Relaxed structures: Fm-3m Au(111) on P-3m1 Ag2BaS2(0001)

9 cells of Au(111) on 4 of Ag2BaS2(0001), with [01-1] along [11-20]; the film is strained by −0.2% and −0.2% in the plane and +0.3% along its normal. The learned potential PET-MAD placed the film on the substrate, for up to three pairs of terminations. DFT then relaxed up to 6 Å on each side of the interface, with the rest of the substrate held and the rest of the film rigid, and the same atoms of each slab alone.

The interface (Ag32Au45Ba16S32), relaxed in r2SCAN+rVV10:
125
Lattice="8.7052 0 0 -4.3526 7.5389 0 0 0 51.84" pbc="T T F"
Ag 2.178 1.256 6.548
Ag 6.531 1.256 6.548
Ag 0.002 5.025 6.548
Ag 4.354 5.025 6.548
S 0.001 2.513 7.021
S 4.354 2.513 7.021
S -2.175 6.282 7.021
S 2.178 6.282 7.021
Ba 0.002 0 8.95
Ba 4.355 0 8.95
Ba -2.174 3.77 8.95
Ba 2.179 3.77 8.95
S 2.179 1.255 10.793
S 6.532 1.255 10.793
S 0.003 5.025 10.793
S 4.355 5.025 10.793
Ag 0 2.513 11.677
Ag 4.353 2.513 11.677
Ag -2.176 6.282 11.677
Ag 2.176 6.282 11.677
Ag 2.176 1.256 13.457
Ag 6.529 1.256 13.457
Ag 0 5.026 13.457
Ag 4.353 5.026 13.457
S 0 2.513 14.325
S 4.353 2.513 14.325
S -2.176 6.282 14.325
S 2.176 6.282 14.325
Ba 0 0 16.168
Ba 4.353 0 16.168
Ba -2.176 3.77 16.168
Ba 2.176 3.77 16.168
S 2.176 1.256 18.012
S 6.529 1.256 18.012
S 0 5.026 18.012
S 4.353 5.026 18.012
Ag 0 2.513 18.88
Ag 4.353 2.513 18.88
Ag -2.176 6.282 18.88
Ag 2.176 6.282 18.88
Ag 2.176 1.256 20.66
Ag 6.529 1.256 20.66
Ag 0 5.026 20.66
Ag 4.353 5.026 20.66
S 0 2.513 21.528
S 4.353 2.513 21.528
S -2.176 6.282 21.528
S 2.176 6.282 21.528
Ba 0 0 23.371
Ba 4.353 0 23.371
Ba -2.176 3.77 23.371
Ba 2.176 3.77 23.371
S 2.176 1.256 25.215
S 6.529 1.256 25.215
S 0 5.026 25.215
S 4.353 5.026 25.215
Ag 0 2.513 26.083
Ag 4.353 2.513 26.083
Ag -2.176 6.282 26.083
Ag 2.176 6.282 26.083
Ag 2.176 1.256 27.863
Ag 6.529 1.256 27.863
Ag 0 5.026 27.863
Ag 4.353 5.026 27.863
S 0.014 2.521 28.746
S 4.345 2.52 28.748
S -2.173 6.284 28.705
S 2.179 6.271 28.748
Ba -2.171 3.806 30.567
Ba -4.317 7.524 30.567
Ba -0.025 7.523 30.567
Ba 2.182 3.769 30.666
S 6.536 1.26 32.249
S 2.176 1.264 32.533
S 0.008 5.026 32.532
S 4.353 5.03 32.52
Ag -0.163 2.419 33.307
Ag 4.523 2.424 33.262
Ag -2.168 6.286 33.264
Ag 2.189 6.469 33.27
Au 5.153 0.446 35.514
Au 8.057 0.448 35.542
Au 6.604 2.968 35.519
Au -0.615 5.458 35.534
Au 2.255 0.483 35.558
Au 5.127 5.462 35.589
Au 0.838 2.979 35.761
Au 3.69 2.978 35.767
Au 2.262 5.451 35.774
Au -2.073 6.31 37.938
Au 0.821 1.257 38.02
Au 3.736 1.251 38.017
Au 6.625 1.284 37.983
Au -0.651 3.807 38.014
Au 5.21 3.799 38.024
Au 0.8 6.326 38.017
Au 3.747 6.327 38.029
Au 2.282 3.79 38.093
Au -0.579 2.096 40.375
Au 2.322 2.096 40.375
Au 5.224 2.096 40.375
Au -2.03 4.609 40.375
Au 0.872 4.609 40.375
Au 3.773 4.609 40.375
Au -3.481 7.122 40.375
Au -0.579 7.122 40.375
Au 2.322 7.122 40.375
Au 2.326 0.419 42.754
Au 5.228 0.419 42.754
Au 8.13 0.419 42.754
Au 0.875 2.932 42.754
Au 3.777 2.932 42.754
Au 6.679 2.932 42.754
Au -0.576 5.445 42.754
Au 2.326 5.445 42.754
Au 5.228 5.445 42.754
Au 0.875 1.259 45.19
Au 3.776 1.259 45.19
Au 6.678 1.259 45.19
Au -0.576 3.772 45.19
Au 2.326 3.772 45.19
Au 5.227 3.772 45.19
Au -2.027 6.285 45.19
Au 0.875 6.285 45.19
Au 3.776 6.285 45.19

The strained slab of Fm-3m Au(111) alone (Au45), relaxed in r2SCAN+rVV10:
45
Lattice="8.7052 0 0 -4.3526 7.5389 0 0 0 23.04" pbc="T T F"
Au 2.242 0.483 6.766
Au 5.144 0.483 6.765
Au 8.045 0.483 6.765
Au 0.791 2.996 6.765
Au 3.692 2.996 6.766
Au 6.594 2.996 6.766
Au -0.66 5.509 6.766
Au 2.242 5.509 6.765
Au 5.144 5.509 6.766
Au 0.798 1.316 9.163
Au 3.699 1.316 9.163
Au 6.601 1.316 9.163
Au -0.653 3.829 9.163
Au 2.248 3.829 9.163
Au 5.15 3.829 9.163
Au -2.104 6.342 9.163
Au 0.798 6.342 9.163
Au 3.699 6.342 9.163
Au -0.62 2.135 11.527
Au 2.281 2.135 11.527
Au 5.183 2.135 11.527
Au -2.071 4.647 11.527
Au 0.83 4.647 11.527
Au 3.732 4.647 11.527
Au -3.522 7.16 11.527
Au -0.62 7.16 11.527
Au 2.281 7.16 11.527
Au 2.285 0.457 13.905
Au 5.187 0.457 13.905
Au 8.088 0.457 13.905
Au 0.834 2.97 13.905
Au 3.736 2.97 13.905
Au 6.638 2.97 13.905
Au -0.617 5.483 13.905
Au 2.285 5.483 13.905
Au 5.187 5.483 13.905
Au 0.834 1.297 16.341
Au 3.735 1.297 16.341
Au 6.637 1.297 16.341
Au -0.617 3.81 16.341
Au 2.284 3.81 16.341
Au 5.186 3.81 16.341
Au -2.068 6.323 16.341
Au 0.834 6.323 16.341
Au 3.735 6.323 16.341
